Relaxed surfaces of Cd2SbAs (Pca21)

Miller indices refer to the conventional cell with roughly a = 8.3 Å, b = 8.1 Å, c = 6.2 Å. A slab's termination, or an adsorbate's site, needn't be the most stable one. Unless it was free, the lattice is the bulk crystal's, which may come from another functional.

A (100) slab (8 As, 16 Cd and 8 Sb atoms), relaxed in r2SCAN+rVV10:
32
Lattice="6.2419 0 0 0 8.0562 0 0 0 29.2042" pbc="T T F"
Sb 5.436 6.4 7.296
As 3.88 2.496 7.434
Cd 6.04 0.943 7.919
Cd 3.073 4.886 8.014
Sb 2.254 1.454 9.229
As 0.78 5.433 9.193
Cd 5.536 3.306 9.53
Cd 3.738 7.188 9.63
Cd 0.367 7.016 11.281
Cd 2.623 3.197 11.408
Sb 5.355 1.465 11.709
As 4.008 5.45 11.691
As 0.838 2.583 13.362
Sb 2.29 6.573 13.359
Cd 5.91 4.946 13.556
Cd 3.297 1.13 13.673
Cd 0.176 1.13 15.531
Cd 2.789 4.946 15.649
As 3.959 2.583 15.842
Sb 5.411 6.573 15.845
Sb 2.234 1.465 17.496
As 0.887 5.45 17.514
Cd 5.744 3.197 17.797
Cd 3.488 7.016 17.923
Cd 0.617 7.188 19.574
Cd 2.415 3.306 19.674
Sb 5.375 1.454 19.975
As 3.9 5.433 20.011
Cd 6.194 4.886 21.19
Cd 2.919 0.943 21.285
As 0.759 2.496 21.77
Sb 2.315 6.4 21.909

A (010) slab (8 As, 16 Cd and 8 Sb atoms), relaxed in r2SCAN+rVV10:
32
Lattice="6.2419 0 0 0 8.302 0 0 0 28.2524" pbc="T T F"
Sb 5.396 0.796 7.178
Sb 2.275 3.355 7.178
Cd 0.349 5.206 7.955
Cd 3.47 7.247 7.955
As 3.958 4.78 8.681
As 0.837 7.673 8.681
Cd 2.713 1.49 9.221
Cd 5.834 2.661 9.221
Cd 2.749 5.177 11.001
Cd 5.87 7.276 11.001
As 3.929 0.848 11.512
As 0.808 3.303 11.512
Sb 5.342 4.981 12.615
Sb 2.221 7.472 12.615
Cd 0.168 1.204 13.062
Cd 3.289 2.947 13.062
Cd 0.168 5.355 15.191
Cd 3.289 7.098 15.191
Sb 5.342 0.83 15.638
Sb 2.221 3.321 15.638
As 3.929 4.999 16.741
As 0.808 7.454 16.741
Cd 2.749 1.026 17.251
Cd 5.87 3.125 17.251
Cd 2.713 5.641 19.031
Cd 5.834 6.812 19.031
As 3.958 0.629 19.572
As 0.837 3.522 19.572
Cd 0.349 1.055 20.297
Cd 3.47 3.096 20.297
Sb 5.396 4.947 21.074
Sb 2.275 7.506 21.074

A (001) slab (8 As, 16 Cd and 8 Sb atoms), relaxed in r2SCAN+rVV10 with the first 16 atoms held:
32
Lattice="8.0562 0 0 0 8.302 0 0 0 25.457" pbc="T T F"
Sb 6.593 3.318 10.311
Sb 1.463 7.469 10.311
Cd 4.919 1.085 10.809
Cd 3.137 5.236 10.809
Cd 1.12 2.965 11.377
Cd 6.936 7.116 11.377
As 2.593 0.818 12.025
As 5.463 4.969 12.025
Sb 6.593 0.833 13.432
Sb 1.463 4.984 13.432
Cd 4.919 3.066 13.93
Cd 3.137 7.217 13.93
Cd 1.12 1.186 14.498
Cd 6.936 5.337 14.498
As 2.593 3.333 15.146
As 5.463 7.484 15.146
Sb 6.607 0.774 6.867
Sb 1.449 4.925 6.867
Cd 4.863 2.614 7.951
Cd 3.193 6.765 7.951
Cd 0.768 1.334 8.473
Cd 7.289 5.485 8.473
As 2.513 3.393 8.785
As 5.543 7.544 8.785
Sb 6.534 3.374 16.675
Sb 1.522 7.525 16.675
Cd 4.676 1.191 16.935
Cd 3.38 5.342 16.935
Cd 1.058 2.583 17.446
Cd 6.998 6.734 17.446
As 2.622 0.812 18.498
As 5.434 4.963 18.498

A (111) slab (12 As, 24 Cd and 12 Sb atoms), relaxed in r2SCAN+rVV10 with the first 18 atoms held:
48
Lattice="10.1913 0 0 3.823 9.6576 0 0 0 26.8911" pbc="T T F"
Cd 8.44 9.153 11.218
Cd 13.007 8.908 11.432
Cd 2.675 1.849 11.702
Sb 5.51 8.834 12.247
Cd 6.528 6.189 12.326
Cd 11.095 6.118 12.643
Sb 9.565 3.66 12.828
Sb 3.599 5.437 13.098
As 9.534 8.163 13.405
Sb 7.654 0.263 13.678
As 3.442 2.972 14.015
As 7.622 4.741 14.241
Cd 6.025 2.506 14.277
Cd 10.954 2.118 14.732
As 5.354 9.207 14.851
Cd 7.937 9.199 15.385
Cd 4.617 6.632 15.46
Cd 9.184 6.387 15.673
Sb 5.476 1.795 7.782
Cd 3.142 3.339 7.931
Sb 3.317 6.213 8.308
Cd 7.671 3.317 8.45
Cd 10.161 8.889 8.579
Sb 7.445 8.001 8.696
Cd 4.722 8.636 8.872
As 9.349 1.053 9.066
Sb 11.241 2.786 9.61
As 7.313 5.611 9.787
As 11.61 7.174 9.897
Cd 9.867 5.154 10.145
Cd 4.6 4.81 10.427
As 5.306 2.136 10.477
Cd 7.879 1.97 11.271
Cd 12.981 9.09 15.993
Sb 11.932 6.324 16.509
Cd 2.597 3.517 16.584
Cd 7.257 3.485 16.797
Sb 5.605 1.204 17.179
Sb 9.904 2.865 17.355
As 5.856 5.579 17.482
Sb 7.68 7.359 18.039
Cd 2.22 0.079 18.31
As 9.819 0.466 18.405
Cd 11.17 9.104 18.545
As 3.696 2.269 18.669
Cd 9.657 5.329 18.785
Cd 3.799 5.067 18.961
As 11.859 6.622 19.225
